Relaxed structures from a DFT study of the reaction Si-H + HF → Si-F + H2 of one molecule with one Si-H bond in hydrogenated amorphous silicon nitride (SiN:H) with 20% H (modelled as Si44N62H26)

They can include metastable forms, forms that only their symmetry keeps from distorting, and reference structures, such as a clean host or a free molecule. Many lattices were held, and may come from another functional. Learned potentials proposed many of the starting structures, and made any amorphous part.

A cell of the film after the reaction, with the volatile product taken out (1 F, 25 H, 62 N and 44 Si atoms), relaxed in r2SCAN+rVV10:
132
Lattice="11.0568 -0.1076 -0.2274 -0.1073 10.9765 0.3192 -0.229 0.3193 11.3428" pbc="T T T"
Si 3.025 9.08 0.318
H 2.931 6.729 0.446
N 1.809 1.206 0.507
N 5.546 1.495 0.727
N 3.562 7.471 0.764
N 4.355 10.039 0.756
Si 4.721 2.978 0.941
N 8.62 0.877 0.999
N 8.871 3.985 1.026
N 6.082 4.085 0.98
H 1.281 4.457 1.215
Si 0.709 10.834 1.185
N 0.766 3.591 1.388
Si 6.963 0.943 1.547
N 1.79 9.513 1.458
Si 1.915 2.349 1.768
H 10.123 8.793 1.827
Si 10.34 3.902 1.905
N 3.404 3.178 2.011
Si 7.448 3.7 2.038
N 10.955 0.111 2.117
N 10.739 8.021 2.064
H 5.082 5.219 2.337
H 6.594 6.42 2.266
N 6.572 10.319 2.296
Si 4.918 9.966 2.424
Si 9.541 1.027 2.485
Si 3.853 7.149 2.485
H 7.322 9.667 2.486
N 7.061 2.118 2.805
N 10.658 5.342 2.75
Si 1.279 8.572 2.778
N 4.282 5.545 2.89
N 9.93 2.66 3.049
N 2.277 7.233 3.088
N 4.475 0.204 3.19
Si 10.147 6.916 3.169
N 4.888 8.385 3.18
N 1.967 1.458 3.255
Si 3.451 4.158 3.46
N 7.854 4.568 3.478
Si 7.245 6.154 3.563
N 8.558 7.28 3.638
Si 0.935 0.175 3.736
N 8.766 0.348 3.905
Si 3.498 1.361 4
H 2.255 7.012 4.079
Si 9.126 3.577 4.302
N 1.958 4.483 4.345
N 1.273 9.488 4.255
H 5.04 10.992 4.277
Si 7.391 1.4 4.389
N 4.248 2.958 4.475
Si 0.458 5.32 4.476
Si 5.64 8.217 4.797
N 6.142 6.572 4.891
N 0.239 7.005 4.855
H 1.903 3.712 5.019
N 10.31 4.426 5.231
Si 8.545 7.941 5.241
N 8.185 2.59 5.322
N 0.31 0.44 5.358
N 7.142 8.969 5.357
N 3.139 0.616 5.512
N 6.158 0.589 5.499
N 9.911 8.951 5.465
Si 9.641 10.659 5.51
Si 0.516 8.57 5.592
H 3.609 8.923 5.719
Si 4.723 3.682 6.012
N 4.586 8.808 6
H 3.812 4.827 6.078
N 8.43 6.479 6.219
N 6.296 4.327 6.41
Si 4.57 0.854 6.47
Si 6.746 6.028 6.458
Si 7.03 10.245 6.516
Si 9.669 5.328 6.565
Si 1.6 10.975 6.67
Si 7.586 3.254 6.778
N 8.629 10.832 6.881
N 1.439 9.161 7.056
N 4.46 2.426 7.195
N 8.767 4.235 7.523
H 0.807 5.565 7.604
N -0.084 6.05 7.691
Si 4.737 9.165 7.704
H 10.06 1.708 7.849
N 7.362 1.907 7.793
H 3.955 5.514 7.767
N 1.662 0.787 7.871
Si 8.805 0.917 7.883
N 6.236 6.767 7.985
N 6.413 9.689 8.011
N 4.02 10.686 8.013
H 0.77 1.095 8.245
H 9.347 3.713 8.175
N 3.709 8.002 8.488
Si 4.587 6.527 8.6
H 9.238 8.297 8.58
Si 2.017 8.528 8.7
Si 4.124 2.797 8.85
F 2.866 3.789 8.876
Si 10.538 6.457 9.044
N 9.077 7.366 8.971
Si 2.819 11.167 9.161
Si 7.411 7.081 9.337
Si 6.797 2.22 9.376
N 5.58 3.448 9.524
N 0.902 7.515 9.616
Si 6.983 10.169 9.624
N 8.549 11.087 9.736
N 3.637 1.412 9.788
N 6.234 0.579 9.953
N 2.334 9.746 9.999
N 10.168 5.136 10.128
N 8.184 2.84 10.173
N 7.395 5.58 10.237
N 4.674 5.996 10.223
N 6.899 8.545 10.258
H 0.825 7.947 10.54
H -0.089 4.661 10.611
Si 5.872 4.856 10.6
Si 8.943 1.367 10.716
H 10.37 1.712 10.698
Si 8.648 4.481 10.661
Si 4.799 0.724 10.884
H 1.665 1.877 10.902
H 4.441 6.712 10.925
H 3.765 3.614 11.057
H 10.615 10.593 11.246
H 7.016 8.413 11.265
